Relaxed structures: F-43m GaN(110) on I4/mmm BaO2(001)

6 cells of GaN(110) on 6 of BaO2(001), with [1-1-1] along [100]; the film is strained by +3.2% and −2.7% in the plane and −0.2% along its normal. The learned potential PET-MAD placed the film on the substrate, for up to three pairs of terminations. DFT then relaxed up to 6 Å on each side of the interface, with the rest of the substrate held and the rest of the film rigid, and the same atoms of each slab alone.

The interface (36 Ba, 72 Ga, 72 N and 72 O atoms), relaxed in r2SCAN+rVV10:
252
Lattice="7.5807 0 0 0 11.3711 0 0 0 51.84" pbc="T T F"
O 3.787 3.781 6.777
O 7.577 3.781 6.777
O 3.787 7.572 6.777
O 7.577 7.572 6.777
O 3.787 11.362 6.777
O 7.577 11.362 6.777
Ba 1.89 1.882 7.536
Ba 5.68 1.882 7.536
Ba 1.89 5.672 7.536
Ba 5.68 5.672 7.536
Ba 1.89 9.462 7.536
Ba 5.68 9.462 7.536
O 3.784 3.783 8.271
O 7.574 3.783 8.271
O 3.784 7.573 8.271
O 7.574 7.573 8.271
O 3.784 11.364 8.271
O 7.574 11.364 8.271
O 1.892 1.897 10.174
O 5.683 1.897 10.174
O 1.892 5.687 10.174
O 5.683 5.687 10.174
O 1.892 9.477 10.174
O 5.683 9.477 10.174
Ba 3.787 3.784 10.916
Ba 7.577 3.784 10.916
Ba 3.787 7.574 10.916
Ba 7.577 7.574 10.916
Ba 3.787 11.365 10.916
Ba 7.577 11.365 10.916
O 1.895 1.895 11.653
O 5.686 1.895 11.653
O 1.895 5.686 11.653
O 5.686 5.686 11.653
O 1.895 9.476 11.653
O 5.686 9.476 11.653
O 0 0 13.569
O 3.79 0 13.569
O 0 3.79 13.569
O 3.79 3.79 13.569
O 0 7.581 13.569
O 3.79 7.581 13.569
Ba 1.895 1.895 14.314
Ba 5.686 1.895 14.314
Ba 1.895 5.686 14.314
Ba 5.686 5.686 14.314
Ba 1.895 9.476 14.314
Ba 5.686 9.476 14.314
O 0 0 15.059
O 3.79 0 15.059
O 0 3.79 15.059
O 3.79 3.79 15.059
O 0 7.581 15.059
O 3.79 7.581 15.059
O 1.895 1.895 16.976
O 5.686 1.895 16.976
O 1.895 5.686 16.976
O 5.686 5.686 16.976
O 1.895 9.476 16.976
O 5.686 9.476 16.976
Ba 0 0 17.721
Ba 3.79 0 17.721
Ba 0 3.79 17.721
Ba 3.79 3.79 17.721
Ba 0 7.581 17.721
Ba 3.79 7.581 17.721
O 1.895 1.895 18.466
O 5.686 1.895 18.466
O 1.895 5.686 18.466
O 5.686 5.686 18.466
O 1.895 9.476 18.466
O 5.686 9.476 18.466
O 0 0 20.382
O 3.79 0 20.382
O 0 3.79 20.382
O 3.79 3.79 20.382
O 0 7.581 20.382
O 3.79 7.581 20.382
Ba 5.683 5.694 21.026
Ba 1.872 1.904 21.128
Ba 5.71 1.875 21.148
Ba 1.897 5.677 21.147
Ba 1.911 9.469 21.139
Ba 5.673 9.49 21.122
O 3.744 0.039 21.862
O 3.855 3.802 21.861
O 7.518 3.841 21.871
O 3.826 7.539 21.866
O 7.555 7.539 21.86
O 0.044 11.358 21.859
O 5.703 9.509 23.649
O 1.951 5.611 23.709
O 5.701 1.825 23.774
O 1.728 1.96 23.812
O 1.942 9.478 23.834
Ba 3.807 0.009 24.531
Ba 3.776 3.678 24.461
Ba 7.559 7.649 24.455
Ba 0.026 11.324 24.545
O 5.691 5.631 24.651
Ba 3.704 7.571 24.666
Ba 0.033 3.786 24.75
O 5.649 9.536 25.133
O 1.911 5.629 25.189
O 5.716 1.833 25.261
O 1.922 1.918 25.29
O 1.898 9.448 25.323
O 5.67 6.408 25.924
N 0.434 11.331 27.545
N 3.057 1.819 27.642
N 5.518 3.771 27.557
Ga 6.15 5.548 27.601
N 0.45 5.614 27.603
N 3.004 7.538 27.59
Ga 1.224 1.633 27.732
N 5.483 9.469 27.689
Ga 1.195 7.283 27.839
Ga 6.197 11.156 27.846
Ga 3.73 3.523 27.907
Ga 3.673 9.241 27.861
N 0.485 2.781 29.13
Ga 6.149 2.792 29.106
Ga 1.057 4.655 29.135
Ga 1.051 10.345 29.125
Ga 3.615 0.861 29.206
N 5.526 0.929 29.218
N 2.984 4.695 29.212
Ga 3.623 6.547 29.151
N 5.526 6.587 29.156
Ga 6.127 8.438 29.171
N 0.467 8.476 29.174
N 2.961 10.391 29.21
Ga 6.127 5.611 30.748
Ga 1.066 1.819 30.766
N 2.994 1.842 30.794
Ga 3.604 3.715 30.812
N 5.534 3.732 30.753
N 0.474 5.623 30.767
Ga 1.072 7.498 30.792
N 3 7.519 30.767
Ga 3.595 9.394 30.805
N 5.523 9.419 30.789
N 0.469 11.31 30.757
Ga 6.126 11.296 30.806
N 0.468 2.787 32.346
Ga 6.122 2.778 32.343
Ga 1.063 4.667 32.349
N 5.526 6.572 32.346
Ga 1.064 10.354 32.347
Ga 3.592 0.876 32.364
N 5.519 0.9 32.365
N 2.993 4.689 32.366
Ga 3.599 6.562 32.353
Ga 6.12 8.45 32.359
N 0.468 8.476 32.356
N 2.991 10.372 32.363
Ga 1.068 1.822 33.938
N 2.995 1.839 33.938
Ga 3.595 3.717 33.938
N 5.521 3.734 33.938
N 0.468 5.629 33.938
Ga 6.122 5.612 33.938
Ga 1.068 7.508 33.938
N 2.995 7.524 33.938
Ga 3.595 9.403 33.938
N 5.521 9.419 33.938
N 0.468 11.315 33.938
Ga 6.122 11.298 33.938
Ga 3.595 0.875 35.525
N 5.521 0.891 35.525
N 0.468 2.786 35.525
Ga 6.122 2.77 35.525
Ga 1.068 4.665 35.525
N 2.995 4.681 35.525
Ga 3.595 6.56 35.525
N 5.521 6.577 35.525
N 0.468 8.472 35.525
Ga 6.122 8.455 35.525
Ga 1.068 10.35 35.525
N 2.995 10.367 35.525
Ga 1.068 1.822 37.112
N 2.995 1.839 37.111
Ga 3.595 3.717 37.112
N 5.521 3.734 37.111
N 0.468 5.629 37.111
Ga 6.122 5.612 37.112
Ga 1.068 7.508 37.112
N 2.995 7.524 37.111
Ga 3.595 9.403 37.112
N 5.521 9.419 37.111
N 0.468 11.315 37.111
Ga 6.122 11.298 37.112
Ga 3.595 0.875 38.699
N 5.521 0.891 38.699
N 0.468 2.786 38.699
Ga 6.122 2.77 38.699
Ga 1.068 4.665 38.699
N 2.995 4.681 38.699
Ga 3.595 6.56 38.699
N 5.521 6.577 38.699
N 0.468 8.472 38.699
Ga 6.122 8.455 38.699
Ga 1.068 10.35 38.699
N 2.995 10.367 38.699
Ga 1.068 1.822 40.286
N 2.995 1.839 40.285
Ga 3.595 3.717 40.286
N 5.521 3.734 40.285
N 0.468 5.629 40.285
Ga 6.122 5.612 40.286
Ga 1.068 7.508 40.286
N 2.995 7.524 40.285
Ga 3.595 9.403 40.286
N 5.521 9.419 40.285
N 0.468 11.315 40.285
Ga 6.122 11.298 40.286
Ga 3.6 0.868 41.846
Ga 6.127 2.763 41.846
Ga 1.073 4.658 41.846
Ga 3.6 6.553 41.846
Ga 6.127 8.448 41.846
Ga 1.073 10.344 41.846
N 5.527 0.884 41.872
N 0.473 2.779 41.872
N 3 4.675 41.872
N 5.527 6.57 41.872
N 0.473 8.465 41.872
N 3 10.36 41.872
Ga 1.076 1.811 43.498
N 2.989 1.845 43.456
Ga 3.603 3.706 43.498
N 5.516 3.74 43.456
N 0.462 5.636 43.456
Ga 6.13 5.601 43.498
Ga 1.076 7.496 43.498
N 2.989 7.531 43.456
Ga 3.603 9.392 43.498
N 5.516 9.426 43.456
N 0.462 11.321 43.456
Ga 6.13 11.287 43.498
Ga 3.704 0.681 44.812
Ga 6.231 2.577 44.812
Ga 1.177 4.472 44.812
Ga 3.704 6.367 44.812
Ga 6.231 8.262 44.812
Ga 1.177 10.157 44.812
N 5.51 0.9 45.046
N 0.456 2.796 45.046
N 2.983 4.691 45.046
N 5.51 6.586 45.046
N 0.456 8.481 45.046
N 2.983 10.376 45.046

The strained slab of F-43m GaN(110) alone (72 Ga and 72 N atoms), relaxed in r2SCAN+rVV10:
144
Lattice="7.5807 0 0 0 11.3711 0 0 0 30.72" pbc="T T F"
N 2.983 1.85 6.634
N 5.51 3.745 6.634
N 0.456 5.64 6.634
N 2.983 7.535 6.634
N 5.509 9.431 6.634
N 0.456 11.326 6.634
Ga 1.175 1.635 6.862
Ga 3.701 3.53 6.862
Ga 6.228 5.425 6.862
Ga 1.175 7.32 6.862
Ga 3.701 9.215 6.862
Ga 6.229 11.111 6.862
Ga 3.596 0.866 8.184
N 5.51 0.903 8.223
N 0.456 2.798 8.223
Ga 6.123 2.761 8.184
Ga 1.069 4.656 8.184
N 2.983 4.693 8.223
Ga 3.596 6.551 8.184
N 5.51 6.588 8.223
Ga 6.123 8.446 8.184
N 0.457 8.483 8.223
Ga 1.069 10.341 8.184
N 2.983 10.379 8.223
Ga 1.065 1.818 9.831
N 2.993 1.836 9.811
Ga 3.592 3.713 9.831
N 5.519 3.731 9.811
N 0.466 5.626 9.811
Ga 6.119 5.608 9.831
Ga 1.065 7.503 9.831
N 2.993 7.521 9.811
Ga 3.592 9.399 9.831
N 5.52 9.416 9.811
N 0.466 11.312 9.811
Ga 6.119 11.294 9.831
Ga 3.588 0.877 11.391
N 5.516 0.896 11.398
N 0.462 2.791 11.398
Ga 6.115 2.772 11.391
Ga 1.061 4.668 11.391
N 2.989 4.686 11.398
Ga 3.588 6.563 11.391
N 5.516 6.581 11.398
N 0.462 8.476 11.398
Ga 6.115 8.458 11.391
Ga 1.061 10.353 11.391
N 2.989 10.371 11.398
Ga 1.064 1.823 12.977
N 2.99 1.84 12.976
Ga 3.591 3.719 12.977
N 5.517 3.735 12.976
N 0.464 5.63 12.976
Ga 6.118 5.614 12.977
Ga 1.064 7.509 12.977
N 2.99 7.526 12.976
Ga 3.591 9.404 12.977
N 5.517 9.421 12.976
N 0.464 11.316 12.976
Ga 6.118 11.299 12.977
Ga 3.591 0.876 14.564
N 5.517 0.893 14.563
N 0.464 2.788 14.563
Ga 6.118 2.771 14.564
Ga 1.064 4.666 14.564
N 2.99 4.683 14.563
Ga 3.591 6.562 14.564
N 5.517 6.578 14.563
N 0.464 8.473 14.563
Ga 6.118 8.457 14.564
Ga 1.064 10.352 14.564
N 2.99 10.368 14.563
Ga 1.064 1.823 16.151
N 2.99 1.84 16.15
Ga 3.591 3.719 16.151
N 5.517 3.735 16.15
N 0.464 5.63 16.15
Ga 6.118 5.614 16.151
Ga 1.064 7.509 16.151
N 2.99 7.526 16.15
Ga 3.591 9.404 16.151
N 5.517 9.421 16.15
N 0.464 11.316 16.15
Ga 6.118 11.299 16.151
Ga 3.591 0.876 17.738
N 5.517 0.893 17.737
N 0.464 2.788 17.737
Ga 6.118 2.771 17.738
Ga 1.064 4.666 17.738
N 2.99 4.683 17.737
Ga 3.591 6.562 17.738
N 5.517 6.578 17.737
N 0.464 8.473 17.737
Ga 6.118 8.457 17.738
Ga 1.064 10.352 17.738
N 2.99 10.368 17.737
Ga 1.064 1.823 19.325
N 2.99 1.84 19.324
Ga 3.591 3.719 19.325
N 5.517 3.735 19.324
N 0.464 5.63 19.324
Ga 6.118 5.614 19.325
Ga 1.064 7.509 19.325
N 2.99 7.526 19.324
Ga 3.591 9.404 19.325
N 5.517 9.421 19.324
N 0.464 11.316 19.324
Ga 6.118 11.299 19.325
Ga 3.596 0.869 20.885
N 5.523 0.886 20.911
N 0.469 2.781 20.911
Ga 6.123 2.764 20.885
Ga 1.069 4.66 20.885
N 2.996 4.676 20.911
Ga 3.596 6.555 20.885
N 5.523 6.571 20.911
Ga 6.123 8.45 20.885
N 0.469 8.466 20.911
Ga 1.069 10.345 20.885
N 2.996 10.361 20.911
Ga 1.072 1.812 22.537
N 2.985 1.847 22.495
Ga 3.599 3.708 22.537
N 5.512 3.742 22.495
N 0.458 5.637 22.495
Ga 6.126 5.603 22.537
Ga 1.072 7.498 22.537
N 2.985 7.532 22.495
Ga 3.599 9.393 22.537
N 5.512 9.427 22.495
N 0.458 11.322 22.495
Ga 6.126 11.288 22.537
Ga 3.7 0.683 23.851
Ga 6.227 2.578 23.851
Ga 1.173 4.473 23.851
Ga 3.7 6.368 23.851
Ga 6.227 8.264 23.851
Ga 1.173 10.159 23.851
N 5.506 0.902 24.084
N 0.452 2.797 24.084
N 2.979 4.692 24.084
N 5.506 6.587 24.084
N 0.452 8.482 24.084
N 2.979 10.378 24.084
